Relaxed point defects in SrLa2Cu2O7 (I4/mmm)

Each is one defect in a periodic cell, named by the atoms that it adds and removes. Nearby atoms may have rearranged, and its site needn't be the most stable one. Unless it was free, the lattice is the bulk crystal's, which may come from another functional.

One O vacancy (Cu16La16O55Sr8), relaxed in r2SCAN:
95
Lattice="-7.6892 7.6892 0 1.9224 -5.7667 -10.1645 -21.1448 9.6118 10.1645" pbc="T T T"
Cu -5.768 1.921 -8.301
Cu -1.925 -1.925 -8.211
O -5.768 0.046 -8.235
O -7.643 1.921 -8.235
O -1.914 -3.849 -8.119
O -3.849 -1.914 -8.119
La -7.667 0.022 -6.527
La -3.868 0.035 -6.532
La -7.654 3.821 -6.532
La -11.512 3.866 -6.519
O -1.935 -1.935 -6.063
O -5.767 -1.842 -6.049
O -9.531 1.922 -6.049
O -5.762 1.927 -5.92
O -7.71 -0.021 -4.11
O -3.755 -0.013 -4.104
O -11.521 3.857 -4.124
O -7.702 3.934 -4.104
La -9.599 1.924 -3.639
La -5.749 1.94 -3.606
La -13.455 5.78 -3.639
La -9.585 5.793 -3.637
O -11.537 1.916 -2.089
O -7.699 1.93 -2.065
O -13.463 3.842 -2.089
O -13.449 7.68 -2.065
O -3.818 1.921 -2.033
Cu -11.54 3.839 -1.962
O -9.615 3.851 -2.039
O -5.769 3.871 -2.033
O -15.383 5.767 -2.04
O -11.528 5.763 -2.039
O -17.3 7.684 -2.04
Cu -15.375 7.693 -1.953
Cu -3.827 -0.004 -1.915
O -1.874 -0.004 -1.919
Cu -15.392 3.847 -1.924
Cu -7.693 3.862 -1.915
O -7.693 5.815 -1.919
Cu -19.221 7.676 -1.924
Sr -9.611 1.923 0
Sr -5.789 1.9 0.012
Sr -2.024 2.024 0
O -15.322 3.848 -0.004
O -11.551 3.827 -0.004
O -7.692 3.789 0.004
O -3.844 3.845 0
Sr -9.716 5.662 0
Sr -5.665 5.665 0
Sr -13.456 5.767 0
Sr -17.195 5.872 0
O -19.219 7.745 -0.004
O -15.36 7.707 0.004
O -11.589 7.686 0.004
Sr -21.122 9.634 -0.012
Cu -7.691 3.859 1.924
O -19.218 5.719 1.92
Cu -19.218 7.672 1.916
Cu -11.519 7.688 1.924
O -25.037 11.538 1.92
Cu -23.084 11.539 1.916
Cu -11.537 3.842 1.953
O -9.611 3.85 2.04
O -15.384 5.771 2.039
O -11.528 5.767 2.04
O -21.143 7.663 2.033
O -17.296 7.684 2.039
Cu -15.372 7.696 1.962
O -23.093 9.614 2.033
O -13.463 3.855 2.065
O -13.449 7.693 2.089
O -19.213 9.605 2.065
O -15.375 9.619 2.089
La -17.326 5.742 3.637
La -13.457 5.755 3.639
La -21.162 9.595 3.606
La -17.313 9.611 3.639
O -19.209 7.601 4.104
O -15.39 7.678 4.124
O -23.156 11.548 4.104
O -19.202 11.555 4.11
O -21.149 9.608 5.92
O -17.38 9.612 6.049
O -21.144 13.376 6.049
O -24.977 13.469 6.063
La -19.257 7.714 6.532
La -15.399 7.669 6.52
La -23.043 11.499 6.532
La -19.244 11.513 6.528
O -23.063 13.448 8.119
O -24.998 15.383 8.119
O -19.268 9.614 8.235
O -21.143 11.489 8.235
Cu -24.986 13.459 8.212
Cu -21.144 9.613 8.301
